Relaxed structures: P63/mmc Ti2AlC(0001) on Im-3m Cr(110)

8 cells of Ti2AlC(0001) on 5 of Cr(110), with [11-20] along [001]; the film is strained by −1.3% and −3.3% in the plane and +1.3% along its normal. The learned potential PET-MAD placed the film on the substrate, for up to three pairs of terminations. DFT then relaxed up to 6 Å on each side of the interface, with the rest of the substrate held and the rest of the film rigid, and the same atoms of each slab alone.

The interface (16 Al, 16 C, 60 Cr and 32 Ti atoms), relaxed in r2SCAN+rVV10:
124
Lattice="2.9508 0 0 0 20.8651 0 0 0 38.4" pbc="T T F"
Cr 1.475 0 7.023
Cr 0 2.087 7.023
Cr 1.475 4.173 7.023
Cr 0 6.259 7.023
Cr 1.475 8.346 7.023
Cr 0 10.433 7.023
Cr 1.475 12.519 7.023
Cr 0 14.606 7.023
Cr 1.475 16.692 7.023
Cr 0 18.779 7.023
Cr 0 0 9.11
Cr 1.475 2.087 9.11
Cr 0 4.173 9.11
Cr 1.475 6.259 9.11
Cr 0 8.346 9.11
Cr 1.475 10.433 9.11
Cr 0 12.519 9.11
Cr 1.475 14.606 9.11
Cr 0 16.692 9.11
Cr 1.475 18.779 9.11
Cr 1.475 0 11.196
Cr 0 2.087 11.196
Cr 1.475 4.173 11.196
Cr 0 6.259 11.196
Cr 1.475 8.346 11.196
Cr 0 10.433 11.196
Cr 1.475 12.519 11.196
Cr 0 14.606 11.196
Cr 1.475 16.692 11.196
Cr 0 18.779 11.196
Cr 0.044 0 13.282
Cr 1.531 2.086 13.278
Cr 0.047 4.171 13.284
Cr 1.495 6.258 13.291
Cr 2.935 8.345 13.29
Cr 1.431 10.432 13.282
Cr 2.895 12.518 13.278
Cr 1.429 14.604 13.284
Cr 2.931 16.691 13.291
Cr 1.491 18.778 13.29
Cr 1.58 0.005 15.372
Cr 0.132 2.084 15.366
Cr 1.587 4.164 15.374
Cr 0.048 6.254 15.387
Cr 1.437 8.348 15.386
Cr 2.846 10.438 15.372
Cr 1.344 12.517 15.366
Cr 2.839 14.596 15.374
Cr 1.427 16.686 15.387
Cr 0.038 18.781 15.386
Cr 0.223 0.032 17.471
Cr 1.752 2.082 17.471
Cr 0.244 4.132 17.476
Cr 1.588 6.232 17.486
Cr 2.872 8.371 17.482
Cr 1.252 10.465 17.471
Cr 2.673 12.515 17.471
Cr 1.231 14.564 17.476
Cr 2.838 16.665 17.486
Cr 1.554 18.803 17.482
Ti 0.653 2.096 19.887
Ti 2.151 4.68 19.873
Ti 0.738 7.296 19.866
Ti 2.273 9.932 19.887
Ti 0.821 12.529 19.887
Ti 2.273 15.113 19.873
Ti 0.736 17.729 19.866
Ti 2.151 20.365 19.887
C 2.225 8.183 21.043
C 2.199 18.615 21.043
C 0.682 0.362 21.063
C 2.147 2.963 21.069
C 0.699 5.567 21.055
C 0.792 10.794 21.063
C 2.277 13.396 21.069
C 0.775 16 21.055
Ti 2.163 1.23 22.229
Ti 0.687 3.84 22.228
Ti 2.19 6.447 22.215
Ti 0.756 9.051 22.215
Ti 2.262 11.662 22.229
Ti 0.787 14.272 22.228
Ti 2.234 16.879 22.215
Ti 0.718 19.483 22.215
Al 0.736 2.114 24.511
Al 2.211 4.722 24.511
Al 0.736 7.33 24.511
Al 2.211 9.938 24.511
Al 0.736 12.546 24.511
Al 2.211 15.154 24.511
Al 0.736 17.762 24.511
Al 2.211 20.371 24.511
Ti 2.216 1.237 26.778
Ti 0.741 3.845 26.778
Ti 2.216 6.453 26.778
Ti 0.741 9.061 26.778
Ti 2.216 11.67 26.778
Ti 0.741 14.278 26.778
Ti 2.216 16.886 26.778
Ti 0.741 19.494 26.778
C 0.741 0.364 27.945
C 2.216 2.972 27.945
C 0.741 5.58 27.945
C 2.216 8.188 27.945
C 0.741 10.796 27.945
C 2.216 13.405 27.945
C 0.741 16.013 27.945
C 2.216 18.621 27.945
Ti 0.741 2.101 29.122
Ti 2.216 4.709 29.122
Ti 0.741 7.317 29.122
Ti 2.216 9.925 29.122
Ti 0.741 12.533 29.122
Ti 2.216 15.141 29.122
Ti 0.741 17.75 29.122
Ti 2.216 20.358 29.122
Al 2.221 1.223 31.379
Al 0.746 3.831 31.379
Al 2.221 6.439 31.379
Al 0.746 9.047 31.379
Al 2.221 11.656 31.379
Al 0.746 14.264 31.379
Al 2.221 16.872 31.379
Al 0.746 19.48 31.379

The strained slab of P63/mmc Ti2AlC(0001) alone (16 Al, 16 C and 32 Ti atoms), relaxed in r2SCAN+rVV10:
64
Lattice="2.9508 0 0 0 20.8651 0 0 0 25.6" pbc="T T F"
Ti 0.733 2.096 7.05
Ti 2.208 4.704 7.05
Ti 0.733 7.312 7.05
Ti 2.208 9.92 7.05
Ti 0.733 12.528 7.05
Ti 2.208 15.137 7.05
Ti 0.733 17.745 7.05
Ti 2.208 20.353 7.05
C 0.733 0.358 8.202
C 2.208 2.966 8.202
C 0.733 5.575 8.202
C 2.208 8.183 8.202
C 0.733 10.791 8.202
C 2.208 13.399 8.202
C 0.733 16.007 8.202
C 2.208 18.615 8.202
Ti 2.208 1.23 9.386
Ti 0.733 3.838 9.386
Ti 2.208 6.446 9.386
Ti 0.733 9.054 9.386
Ti 2.208 11.663 9.386
Ti 0.733 14.271 9.386
Ti 2.208 16.879 9.386
Ti 0.733 19.487 9.386
Al 0.732 2.115 11.674
Al 2.207 4.723 11.674
Al 0.732 7.331 11.674
Al 2.207 9.94 11.674
Al 0.732 12.548 11.674
Al 2.207 15.156 11.674
Al 0.732 17.764 11.674
Al 2.207 20.372 11.674
Ti 2.212 1.239 13.941
Ti 0.737 3.847 13.941
Ti 2.212 6.455 13.941
Ti 0.737 9.063 13.941
Ti 2.212 11.671 13.941
Ti 0.737 14.279 13.941
Ti 2.212 16.887 13.941
Ti 0.737 19.496 13.941
C 0.737 0.365 15.108
C 2.212 2.974 15.108
C 0.737 5.582 15.108
C 2.212 8.19 15.108
C 0.737 10.798 15.108
C 2.212 13.406 15.108
C 0.737 16.014 15.108
C 2.212 18.622 15.108
Ti 0.737 2.102 16.286
Ti 2.212 4.71 16.286
Ti 0.737 7.319 16.286
Ti 2.212 9.927 16.286
Ti 0.737 12.535 16.286
Ti 2.212 15.143 16.286
Ti 0.737 17.751 16.286
Ti 2.212 20.359 16.286
Al 2.217 1.225 18.543
Al 0.742 3.833 18.543
Al 2.217 6.441 18.543
Al 0.742 9.049 18.543
Al 2.217 11.657 18.543
Al 0.742 14.265 18.543
Al 2.217 16.873 18.543
Al 0.742 19.482 18.543

The interface (16 Al, 16 C, 60 Cr and 32 Ti atoms), relaxed in r2SCAN+rVV10:
124
Lattice="2.9508 0 0 0 20.8651 0 0 0 38.4" pbc="T T F"
Cr 1.475 0 7.118
Cr 0 2.087 7.118
Cr 1.475 4.173 7.118
Cr 0 6.259 7.118
Cr 1.475 8.346 7.118
Cr 0 10.433 7.118
Cr 1.475 12.519 7.118
Cr 0 14.606 7.118
Cr 1.475 16.692 7.118
Cr 0 18.779 7.118
Cr 0 0 9.205
Cr 1.475 2.087 9.205
Cr 0 4.173 9.205
Cr 1.475 6.259 9.205
Cr 0 8.346 9.205
Cr 1.475 10.433 9.205
Cr 0 12.519 9.205
Cr 1.475 14.606 9.205
Cr 0 16.692 9.205
Cr 1.475 18.779 9.205
Cr 1.475 0 11.291
Cr 0 2.087 11.291
Cr 1.475 4.173 11.291
Cr 0 6.259 11.291
Cr 1.475 8.346 11.291
Cr 0 10.433 11.291
Cr 1.475 12.519 11.291
Cr 0 14.606 11.291
Cr 1.475 16.692 11.291
Cr 0 18.779 11.291
Cr 1.476 2.084 13.349
Cr 0.001 4.171 13.351
Cr 1.476 6.256 13.36
Cr 0.001 8.344 13.371
Cr 1.476 10.432 13.383
Cr 0.001 12.521 13.404
Cr 1.476 14.605 13.414
Cr 0.001 16.686 13.406
Cr 1.476 18.77 13.382
Cr 0.001 20.858 13.358
Cr 1.477 0.006 15.424
Cr 0.002 2.078 15.406
Cr 1.477 4.163 15.416
Cr 0.002 6.248 15.436
Cr 1.477 8.323 15.451
Cr 0.002 10.411 15.472
Cr 1.477 12.505 15.515
Cr 0.002 14.602 15.546
Cr 1.477 16.702 15.529
Cr 0.002 18.794 15.473
Cr 0.002 4.134 17.443
Cr 0.003 0.041 17.512
Cr 1.478 2.066 17.467
Cr 1.478 6.225 17.512
Cr 0.003 8.309 17.541
Cr 1.478 10.362 17.556
Cr 0.002 12.437 17.619
Cr 0.002 16.761 17.616
Cr 1.478 18.874 17.559
Cr 1.478 14.588 17.666
Al 0.005 2.672 19.642
Al 1.48 0.248 19.732
Al 0.005 5.444 19.678
Al 1.48 7.832 19.766
Al 0.004 10.33 19.774
Al 1.479 12.829 19.813
Al 0.003 15.346 19.838
Al 0.004 18.558 19.76
Ti 1.48 4.061 21.93
Ti 0.005 1.366 22.026
Ti 0.005 6.753 22.037
Ti 1.48 9.346 22.078
Ti 0.005 11.927 22.087
Ti 1.48 14.499 22.095
Ti 0.005 17.084 22.107
Ti 1.48 19.642 22.081
C 0.005 3.176 23.128
C 1.48 0.547 23.223
C 1.48 5.806 23.153
C 0.005 8.447 23.236
C 1.48 11.05 23.257
C 0.005 13.639 23.267
C 1.48 16.228 23.254
C 0.005 18.818 23.274
Ti 1.48 2.325 24.323
Ti 0.005 4.916 24.31
Ti 1.48 7.535 24.379
Ti 0.005 10.161 24.413
Ti 1.48 12.767 24.42
Ti 0.005 15.363 24.424
Ti 1.48 17.957 24.422
Ti 0.005 20.567 24.395
Al 0.004 1.437 26.682
Al 1.48 4.045 26.682
Al 0.004 6.653 26.682
Al 1.48 9.261 26.682
Al 0.004 11.87 26.682
Al 1.48 14.478 26.682
Al 0.004 17.086 26.682
Al 1.48 19.694 26.682
Ti 1.48 2.311 28.955
Ti 0.004 4.919 28.955
Ti 1.48 7.527 28.955
Ti 0.004 10.135 28.955
Ti 1.48 12.743 28.955
Ti 0.004 15.351 28.955
Ti 1.48 17.959 28.955
Ti 0.004 20.567 28.955
C 1.479 0.575 30.12
C 0.004 3.183 30.12
C 1.479 5.791 30.12
C 0.004 8.399 30.12
C 1.479 11.008 30.12
C 0.004 13.616 30.12
C 1.479 16.224 30.12
C 0.004 18.832 30.12
Ti 0.003 1.445 31.302
Ti 1.478 4.054 31.302
Ti 0.003 6.662 31.302
Ti 1.478 9.27 31.302
Ti 0.003 11.878 31.302
Ti 1.478 14.486 31.302
Ti 0.003 17.094 31.302
Ti 1.478 19.702 31.302

The strained slab of P63/mmc Ti2AlC(0001) alone (16 Al, 16 C and 32 Ti atoms), relaxed in r2SCAN+rVV10:
64
Lattice="2.9508 0 0 0 20.8651 0 0 0 25.6" pbc="T T F"
Al 1.472 2.33 7.049
Al 2.95 4.938 7.049
Al 1.472 7.546 7.049
Al 2.95 10.154 7.049
Al 1.473 12.762 7.049
Al 2.949 15.37 7.049
Al 1.473 17.978 7.049
Al 2.949 20.587 7.049
Ti 2.948 1.452 9.299
Ti 1.473 4.06 9.299
Ti 2.948 6.669 9.299
Ti 1.473 9.277 9.299
Ti 2.948 11.885 9.299
Ti 1.473 14.493 9.299
Ti 2.948 17.101 9.299
Ti 1.473 19.709 9.299
C 1.473 0.582 10.476
C 2.948 3.19 10.476
C 1.473 5.798 10.476
C 2.948 8.406 10.476
C 1.473 11.014 10.476
C 2.948 13.622 10.476
C 1.473 16.23 10.476
C 2.948 18.839 10.476
Ti 1.473 2.317 11.632
Ti 2.948 4.925 11.632
Ti 1.473 7.533 11.632
Ti 2.948 10.142 11.632
Ti 1.473 12.75 11.632
Ti 2.948 15.358 11.632
Ti 1.473 17.966 11.632
Ti 2.948 20.574 11.632
Al 2.947 1.438 13.925
Al 1.472 4.046 13.925
Al 2.947 6.654 13.925
Al 1.472 9.262 13.925
Al 2.947 11.87 13.925
Al 1.472 14.478 13.925
Al 2.947 17.087 13.925
Al 1.472 19.695 13.925
Ti 1.472 2.311 16.198
Ti 2.947 4.919 16.198
Ti 1.472 7.527 16.198
Ti 2.947 10.136 16.198
Ti 1.472 12.744 16.198
Ti 2.947 15.352 16.198
Ti 1.472 17.96 16.198
Ti 2.947 20.568 16.198
C 1.471 0.576 17.363
C 2.947 3.184 17.363
C 1.471 5.792 17.363
C 2.947 8.4 17.363
C 1.471 11.008 17.363
C 2.947 13.616 17.363
C 1.471 16.224 17.363
C 2.947 18.833 17.363
Ti 2.946 1.446 18.545
Ti 1.47 4.054 18.545
Ti 2.946 6.662 18.545
Ti 1.47 9.271 18.545
Ti 2.946 11.879 18.545
Ti 1.47 14.487 18.545
Ti 2.946 17.095 18.545
Ti 1.47 19.703 18.545
